Relaxed structures from a DFT study of atomic O adsorbed on bare monoclinic HfO2(001)

They can include metastable forms and reference structures, such as a clean host or a free molecule. Learned potentials proposed many of the starting structures, and made any amorphous part.

A slab (Hf32O65), relaxed in r2SCAN+rVV10 with the first 24 atoms held:
97
Lattice="10.179 0 0 0 10.3684 0 0 0 27" pbc="T T F"
O 4.043 3.686 5
O 9.132 3.686 5
O 4.043 8.87 5
O 9.132 8.87 5
O 1.29 1.035 5.263
O 6.38 1.035 5.263
O 1.29 6.219 5.263
O 6.38 6.219 5.263
Hf 2.806 4.949 5.895
Hf 7.896 4.949 5.895
Hf 2.806 10.133 5.895
Hf 7.896 10.133 5.895
Hf 0.106 2.399 6.099
Hf 5.196 2.399 6.099
Hf 0.106 7.583 6.099
Hf 5.196 7.583 6.099
O 1.55 3.67 6.667
O 6.64 3.67 6.667
O 1.55 8.854 6.667
O 6.64 8.854 6.667
O 3.633 1.3 6.998
O 8.723 1.3 6.998
O 3.633 6.484 6.998
O 8.723 6.484 6.998
O 3.932 3.969 7.569
O 9.013 3.967 7.607
O 3.925 9.147 7.591
O 9.013 9.154 7.596
O 0.876 1.594 7.98
O 5.964 1.599 7.987
O 0.872 6.783 7.994
O 5.964 6.783 7.986
Hf 2.474 2.807 8.452
Hf 7.553 2.811 8.478
Hf 2.463 8.001 8.476
Hf 7.553 7.996 8.47
Hf 4.76 0.224 8.818
Hf 9.825 0.248 8.82
Hf 4.738 5.421 8.808
Hf 9.838 5.42 8.831
O 1.222 4.159 9.288
O 6.329 4.191 9.286
O 6.321 9.344 9.303
O 1.222 9.365 9.291
O 3.202 1.305 9.713
O 8.283 1.32 9.721
O 3.187 6.492 9.733
O 8.283 6.508 9.737
O 3.607 3.851 10.128
O 8.681 3.869 10.247
O 3.578 9.021 10.201
O 8.673 9.049 10.214
O 0.472 1.034 10.648
O 5.559 0.989 10.641
O 0.46 6.189 10.668
O 5.541 6.192 10.659
Hf 2.059 4.916 11.098
Hf 7.127 4.964 11.104
Hf 2.056 10.149 11.091
Hf 7.126 10.123 11.137
Hf 4.339 2.402 11.428
Hf 9.445 2.385 11.505
Hf 4.277 7.521 11.501
Hf 9.426 7.579 11.465
O 5.968 3.565 11.922
O 0.786 8.836 11.942
O 0.84 3.604 11.984
O 5.851 8.778 11.971
O 7.969 1.222 12.332
O 2.832 1.279 12.316
O 2.782 6.376 12.368
O 7.942 6.42 12.366
O 3.266 3.848 12.748
O 3.131 9.103 12.873
O 8.188 9.084 12.94
O 8.239 3.92 13.051
O 5.243 1.524 13.238
O 0.115 1.592 13.35
O 5.125 6.697 13.326
O 0.111 6.79 13.315
Hf 1.818 2.641 13.762
Hf 6.624 7.939 13.818
Hf 6.586 2.876 13.868
Hf 1.511 8.126 13.864
Hf 4.091 0.144 14.001
Hf 8.974 0.316 14.049
Hf 9.001 5.526 14.03
Hf 3.733 5.439 14.106
O 0.502 4.191 14.682
O 5.324 4.186 14.661
O 5.549 9.318 14.726
O 0.29 9.431 14.706
O 2.815 1.304 14.914
O 7.729 1.574 14.946
O 2.729 6.986 14.936
O 1.948 4.298 15.024
O 7.775 6.685 14.966

A slab (Hf32O65), relaxed in r2SCAN+rVV10 with the first 24 atoms held:
97
Lattice="10.179 0 0 0 10.3684 0 0 0 27" pbc="T T F"
O 4.043 3.686 5
O 9.132 3.686 5
O 4.043 8.87 5
O 9.132 8.87 5
O 1.29 1.035 5.263
O 6.38 1.035 5.263
O 1.29 6.219 5.263
O 6.38 6.219 5.263
Hf 2.806 4.949 5.895
Hf 7.896 4.949 5.895
Hf 2.806 10.133 5.895
Hf 7.896 10.133 5.895
Hf 0.106 2.399 6.099
Hf 5.196 2.399 6.099
Hf 0.106 7.583 6.099
Hf 5.196 7.583 6.099
O 1.55 3.67 6.667
O 6.64 3.67 6.667
O 1.55 8.854 6.667
O 6.64 8.854 6.667
O 3.633 1.3 6.998
O 8.723 1.3 6.998
O 3.633 6.484 6.998
O 8.723 6.484 6.998
O 3.932 3.969 7.569
O 9.013 3.967 7.607
O 3.925 9.147 7.591
O 9.013 9.154 7.596
O 0.876 1.594 7.981
O 5.963 1.6 7.987
O 0.872 6.783 7.994
O 5.964 6.784 7.986
Hf 2.474 2.806 8.452
Hf 7.553 2.811 8.478
Hf 2.463 8.001 8.477
Hf 7.553 7.996 8.47
Hf 4.76 0.224 8.818
Hf 9.825 0.248 8.82
Hf 4.738 5.42 8.809
Hf 9.838 5.42 8.831
O 1.222 4.159 9.288
O 6.328 4.191 9.286
O 6.321 9.343 9.303
O 1.223 9.365 9.291
O 3.202 1.305 9.713
O 8.282 1.32 9.722
O 3.187 6.492 9.734
O 8.283 6.507 9.737
O 3.607 3.851 10.129
O 8.681 3.869 10.247
O 3.578 9.02 10.201
O 8.673 9.049 10.214
O 0.472 1.034 10.649
O 5.559 0.988 10.641
O 0.46 6.188 10.669
O 5.541 6.191 10.659
Hf 2.059 4.916 11.098
Hf 7.127 4.964 11.104
Hf 2.056 10.148 11.091
Hf 7.126 10.123 11.137
Hf 4.339 2.402 11.429
Hf 9.445 2.385 11.505
Hf 4.277 7.52 11.501
Hf 9.426 7.579 11.465
O 5.969 3.565 11.923
O 0.787 8.835 11.942
O 0.84 3.603 11.985
O 5.851 8.778 11.971
O 7.968 1.222 12.332
O 2.832 1.278 12.316
O 2.781 6.376 12.368
O 7.942 6.419 12.367
O 3.267 3.848 12.748
O 3.131 9.103 12.873
O 8.188 9.084 12.94
O 8.24 3.92 13.052
O 5.243 1.524 13.239
O 5.124 6.697 13.326
O 0.111 6.79 13.316
O 0.114 1.592 13.35
Hf 1.818 2.641 13.763
Hf 6.623 7.939 13.818
Hf 6.587 2.876 13.869
Hf 1.511 8.125 13.864
Hf 4.09 0.144 14.001
Hf 8.974 0.316 14.049
Hf 9.001 5.527 14.03
Hf 3.733 5.439 14.106
O 0.502 4.19 14.683
O 5.325 4.186 14.661
O 5.549 9.318 14.726
O 0.291 9.431 14.706
O 2.814 1.304 14.915
O 7.729 1.573 14.946
O 2.729 6.986 14.937
O 1.948 4.298 15.024
O 7.774 6.686 14.966
